Relaxed crystal structures

NaZr2TiF11 (C2/m), relaxed in r2SCAN:
{"group": "C2/m", "cell": {"a": 9.167, "b": 6.808, "c": 7.816, "beta": 115.63}, "sites": [["Na", "2a", 0, 0, 0], ["Zr", "4i", 0.4979, 0, 0.7674], ["Ti", "2c", 0, 0, 0.5], ["F", "2d", 0, 0.5, 0.5], ["F", "4g", 0, 0.3294, 0], ["F", "4i", 0.2527, 0, 0.6505], ["F", "4i", 0.2647, 0, 0.1098], ["F", "8j", 0.0107, 0.2069, 0.307]]}

NaCrVF6 (Pc), relaxed in r2SCAN:
{"group": "Pn", "cell": {"a": 5.306, "b": 5.521, "c": 7.645, "beta": 89.86}, "sites": [["Na", "2a", 0.51, 0.6849, 0.25], ["V", "2a", -0.0073, 0.7589, 0.0002], ["Cr", "2a", -0.0083, 0.7546, 0.5004], ["F", "2a", 0.0991, 0.7773, 0.2586], ["F", "2a", 0.8967, 0.7193, 0.7421], ["F", "2a", 0.6734, 0.9547, 0.0562], ["F", "2a", 0.2936, 0.5319, 0.9526], ["F", "2a", 0.1933, 0.0634, 0.945], ["F", "2a", 0.7774, 0.4527, 0.0446]]}

NaCrVF6 (P42nm), relaxed in r2SCAN:
{"group": "P4_2nm", "cell": {"a": 4.806, "c": 9.489}, "sites": [["Na", "2a", 0, 0, 0], ["V", "2a", 0, 0, 0.3314], ["Cr", "2a", 0, 0, 0.6676], ["F", "4c", 0.3197, 0.3197, 0.0103], ["F", "4c", 0.3032, 0.3032, 0.3132], ["F", "4c", 0.2848, 0.2848, 0.6746]]}

NaMn5O8 (Cm), relaxed in r2SCAN:
{"group": "Im", "cell": {"a": 5.777, "b": 5.805, "c": 9.225, "beta": 88.64}, "sites": [["Na", "2a", 0, 0, 0], ["Mn", "2a", -0.0185, 0.5, 0.2395], ["Mn", "2a", 0.2443, 0, 0.3682], ["Mn", "2a", 0.7373, 0, 0.3643], ["Mn", "4b", -0.0145, 0.2524, 0.621], ["O", "2a", 0.263, 0, 0.1607], ["O", "2a", 0.6922, 0, 0.1284], ["O", "2a", 0.2173, 0, 0.5871], ["O", "2a", 0.7686, 0, 0.6144], ["O", "4b", -0.0124, 0.2224, 0.3734], ["O", "4b", 0.4854, 0.211, 0.3591]]}

NaCuMn2F8 (P-1), relaxed in r2SCAN:
{"group": "P-1", "cell": {"a": 5.62, "b": 4.806, "c": 5.861, "alpha": 90.17, "beta": 110.67, "gamma": 89.14}, "sites": [["Cu", "1a", 0, 0, 0], ["Na", "1f", 0.5, 0, 0.5], ["Mn", "1e", 0.5, 0.5, 0], ["Mn", "1g", 0, 0.5, 0.5], ["F", "2i", 0.1492, 0.284, 0.854], ["F", "2i", 0.326, 0.6548, 0.6374], ["F", "2i", 0.3222, 0.8079, 0.1194], ["F", "2i", 0.8708, 0.773, 0.6423]]}

NaCuMn2F8 (P-1), relaxed in r2SCAN+U:
{"group": "P-1", "cell": {"a": 5.629, "b": 4.812, "c": 5.873, "alpha": 89.93, "beta": 110.44, "gamma": 89.19}, "sites": [["Cu", "1a", 0, 0, 0], ["Na", "1f", 0.5, 0, 0.5], ["Mn", "1e", 0.5, 0.5, 0], ["Mn", "1g", 0, 0.5, 0.5], ["F", "2i", 0.146, 0.2829, 0.8521], ["F", "2i", 0.3257, 0.6545, 0.6362], ["F", "2i", 0.3209, 0.8136, 0.1209], ["F", "2i", 0.8709, 0.7725, 0.643]]}

NaFe4ScO8 (R3m), relaxed in r2SCAN:
{"group": "R3m", "cell": {"a": 6.036, "c": 15.047}, "sites": [["Na", "3a", 0, 0, 0], ["Fe", "3a", 0, 0, 0.2503], ["Sc", "3a", 0, 0, 0.6281], ["Fe", "9b", 0.8384, 0.1616, 0.7908], ["O", "3a", 0, 0, 0.3793], ["O", "3a", 0, 0, 0.859], ["O", "9b", 0.5064, 0.4936, 0.8714], ["O", "9b", 0.1463, 0.8537, 0.7184]]}

NaNiMnO4 (P21/m), relaxed in r2SCAN:
{"group": "P2_1/m", "cell": {"a": 4.869, "b": 5.753, "c": 5.804, "beta": 106.16}, "sites": [["Mn", "2a", 0, 0, 0], ["Ni", "2e", 0.5042, 0.25, 0.0079], ["Na", "2e", 0.3234, 0.25, 0.5011], ["O", "4f", 0.3815, -0.0023, 0.1858], ["O", "2e", 0.8945, 0.25, 0.1769], ["O", "2e", 0.8824, 0.75, 0.1701]]}

NaCuMn2F8 (P2), relaxed in r2SCAN:
{"group": "P2", "cell": {"a": 4.791, "b": 5.636, "c": 5.405, "beta": 89.97}, "sites": [["Cu", "1a", 0, 0.16, 0], ["Na", "1b", 0, 0.8371, 0.5], ["Mn", "1c", 0.5, 0.6686, 0], ["Mn", "1d", 0.5, 0.3419, 0.5], ["F", "2e", 0.2449, 0.392, 0.1582], ["F", "2e", 0.2746, 0.1242, 0.6479], ["F", "2e", 0.3017, 0.5843, 0.6627], ["F", "2e", 0.2272, 0.9088, 0.135]]}
